Relaxed structures: In(101) on ZrO2(100) (polar orthorhombic hafnia structure)

The metal film is strained to fit the substrate, and the learned potential PET-MAD placed it. DFT then relaxed the substrate's upper half and the film's two nearest planes, with the rest of the film rigid.

The strained film alone (60 In atoms), relaxed in r2SCAN+rVV10:
60
Lattice="-10.1227 5.0843 0 -5.0613 -10.1686 0 0 0 32.5789" pbc="T T F"
In -5.452 -4.218 17.822
In -10.842 -3.238 17.807
In -11.577 -6.262 17.938
In -8.492 -5.26 17.922
In -13.917 -4.223 17.888
In -2.459 -3.213 17.877
In -7.818 -2.178 17.913
In -13.207 -1.198 17.877
In -4.804 -1.16 17.893
In -10.213 -0.171 17.906
In -1.784 -0.126 17.869
In -7.2 0.879 17.868
In -4.154 1.887 17.876
In -9.577 2.896 17.853
In -6.139 -7.256 17.956
In -5.499 -8.275 20.848
In -7.868 -6.241 20.837
In -13.267 -5.219 20.806
In -4.818 -5.226 20.766
In -10.228 -4.198 20.779
In -7.172 -3.194 20.809
In -12.575 -2.176 20.791
In -4.146 -2.173 20.814
In -9.543 -1.158 20.817
In -1.114 -1.157 20.773
In -6.509 -0.136 20.794
In -11.904 0.88 20.813
In -3.471 0.876 20.785
In -8.872 1.903 20.797
In -5.838 2.911 20.832
In -5.39 -8.367 23.875
In -7.752 -6.333 23.875
In -13.15 -5.316 23.875
In -4.715 -5.316 23.875
In -10.114 -4.299 23.875
In -7.077 -3.282 23.875
In -12.476 -2.265 23.875
In -4.04 -2.265 23.875
In -9.439 -1.249 23.875
In -1.003 -1.249 23.875
In -6.402 -0.232 23.875
In -11.801 0.785 23.875
In -3.365 0.785 23.875
In -8.764 1.802 23.875
In -5.727 2.819 23.875
In -7.309 -8.159 26.574
In -4.273 -7.142 26.574
In -9.671 -6.126 26.574
In -15.07 -5.109 26.574
In -6.635 -5.109 26.574
In -12.033 -4.092 26.574
In -3.598 -4.092 26.574
In -8.997 -3.075 26.574
In -5.96 -2.058 26.574
In -11.358 -1.041 26.574
In -2.923 -1.041 26.574
In -8.322 -0.024 26.574
In -5.285 0.992 26.574
In -10.684 2.009 26.574
In -7.647 3.026 26.574

The substrate's slab alone (80 O and 40 Zr atoms), relaxed in r2SCAN+rVV10:
120
Lattice="-10.1227 5.0843 0 -5.0613 -10.1686 0 0 0 32.5789" pbc="T T F"
O -5.031 -8.882 5.5
O -10.093 -3.797 5.5
O -5.031 -3.797 5.5
O -10.093 1.287 5.5
O -5.031 1.287 5.5
O -12.684 -6.166 5.714
O -7.622 -6.166 5.714
O -12.684 -1.082 5.714
O -7.622 -1.082 5.714
O -2.561 -1.082 5.714
Zr -8.908 -7.605 6.45
Zr -3.847 -7.605 6.45
Zr -8.908 -2.521 6.45
Zr -3.847 -2.521 6.45
Zr -8.908 2.564 6.45
Zr -11.346 -4.986 6.616
Zr -6.284 -4.986 6.616
Zr -11.346 0.098 6.616
Zr -6.284 0.098 6.616
Zr -1.223 0.098 6.616
O -7.37 -8.507 7.29
O -12.431 -3.423 7.29
O -7.37 -3.423 7.29
O -2.308 -3.423 7.29
O -7.37 1.661 7.29
O -10.01 -6.312 7.591
O -4.948 -6.312 7.591
O -10.01 -1.228 7.591
O -4.948 -1.228 7.591
O -10.01 3.856 7.591
O -4.946 -8.846 8.09
O -10.007 -3.762 8.09
O -4.946 -3.762 8.09
O -10.007 1.322 8.09
O -4.946 1.322 8.09
O -12.39 -5.869 8.458
O -7.329 -5.869 8.458
O -12.39 -0.784 8.458
O -7.329 -0.784 8.458
O -2.267 -0.785 8.458
Zr -6.279 -7.587 9.055
Zr -11.341 -2.502 9.055
Zr -6.279 -2.502 9.055
Zr -11.341 2.582 9.055
Zr -6.279 2.582 9.055
Zr -14.02 -5.05 9.337
Zr -8.959 -5.05 9.337
Zr -3.897 -5.05 9.337
Zr -8.959 0.035 9.337
Zr -3.898 0.035 9.337
O -7.946 -8.337 9.902
O -13.007 -3.253 9.902
O -7.946 -3.253 9.902
O -2.885 -3.253 9.902
O -7.946 1.831 9.902
O -10.316 -6.355 10.425
O -5.254 -6.355 10.425
O -10.316 -1.271 10.425
O -5.254 -1.271 10.425
O -10.316 3.813 10.425
O -5.255 -8.897 10.615
O -10.316 -3.813 10.615
O -5.255 -3.813 10.615
O -10.316 1.271 10.615
O -5.254 1.271 10.615
O -12.991 -5.832 11.105
O -7.93 -5.832 11.105
O -12.991 -0.747 11.105
O -7.93 -0.747 11.105
O -2.869 -0.747 11.105
Zr -8.958 -7.598 11.699
Zr -3.896 -7.598 11.699
Zr -8.958 -2.513 11.699
Zr -3.897 -2.513 11.699
Zr -8.958 2.571 11.699
Zr -11.344 -5.056 11.976
Zr -6.282 -5.056 11.976
Zr -11.344 0.028 11.976
Zr -6.282 0.028 11.976
Zr -1.221 0.028 11.976
O -7.338 -8.435 12.58
O -12.4 -3.351 12.58
O -7.338 -3.351 12.58
O -2.277 -3.351 12.58
O -7.338 1.733 12.58
O -10.007 -6.307 12.944
O -4.945 -6.307 12.944
O -10.007 -1.223 12.944
O -4.945 -1.223 12.944
O -10.007 3.861 12.944
O -4.953 -8.86 13.447
O -10.014 -3.776 13.447
O -4.953 -3.776 13.447
O -10.014 1.308 13.447
O -4.953 1.308 13.447
O -12.438 -5.983 13.733
O -7.377 -5.983 13.733
O -12.438 -0.899 13.733
O -7.377 -0.899 13.733
O -2.315 -0.899 13.733
Zr -6.286 -7.538 14.419
Zr -11.348 -2.454 14.419
Zr -6.286 -2.454 14.419
Zr -1.225 -2.454 14.419
Zr -6.286 2.631 14.419
Zr -13.97 -5.071 14.579
Zr -8.909 -5.071 14.579
Zr -3.847 -5.071 14.579
Zr -8.909 0.013 14.579
Zr -3.847 0.013 14.579
O -7.62 -8.721 15.32
O -12.682 -3.637 15.32
O -7.62 -3.637 15.32
O -2.559 -3.637 15.32
O -7.62 1.448 15.32
O -10.095 -6.345 15.531
O -5.034 -6.345 15.531
O -10.095 -1.261 15.531
O -5.034 -1.261 15.531
O -10.095 3.823 15.531

The strained film alone (60 In atoms), relaxed in r2SCAN+rVV10:
60
Lattice="-10.1227 5.0843 0 -5.0613 -10.1686 0 0 0 32.5789" pbc="T T F"
In -6.364 -7.104 17.317
In -11.763 -6.087 17.317
In -3.328 -6.087 17.317
In -8.726 -5.07 17.317
In -14.125 -4.053 17.317
In -5.69 -4.053 17.317
In -11.088 -3.037 17.317
In -2.653 -3.037 17.317
In -8.051 -2.02 17.317
In -5.015 -1.003 17.317
In -10.413 0.014 17.317
In -1.978 0.014 17.317
In -7.377 1.031 17.317
In -4.34 2.048 17.317
In -9.739 3.065 17.317
In -5.871 -8.765 20.23
In -8.233 -6.731 20.23
In -13.632 -5.714 20.23
In -5.196 -5.714 20.23
In -10.595 -4.697 20.23
In -7.558 -3.681 20.23
In -12.957 -2.664 20.23
In -4.521 -2.664 20.23
In -9.92 -1.647 20.23
In -1.485 -1.647 20.23
In -6.883 -0.63 20.23
In -12.282 0.387 20.23
In -3.847 0.387 20.23
In -9.245 1.404 20.23
In -6.209 2.421 20.23
In -7.79 -8.631 23.21
In -4.753 -7.614 23.21
In -10.152 -6.597 23.21
In -7.115 -5.58 23.21
In -12.514 -4.563 23.21
In -4.078 -4.563 23.21
In -9.477 -3.546 23.21
In -6.44 -2.529 23.21
In -11.839 -1.512 23.21
In -3.403 -1.512 23.21
In -8.802 -0.496 23.21
In -0.366 -0.496 23.21
In -5.765 0.521 23.21
In -11.164 1.538 23.21
In -8.127 2.555 23.21
In -6.673 -7.406 25.909
In -12.072 -6.39 25.909
In -3.636 -6.39 25.909
In -9.035 -5.373 25.909
In -14.434 -4.356 25.909
In -5.998 -4.356 25.909
In -11.397 -3.339 25.909
In -2.961 -3.339 25.909
In -8.36 -2.322 25.909
In -5.323 -1.305 25.909
In -10.722 -0.288 25.909
In -2.286 -0.288 25.909
In -7.685 0.729 25.909
In -4.648 1.745 25.909
In -10.047 2.762 25.909
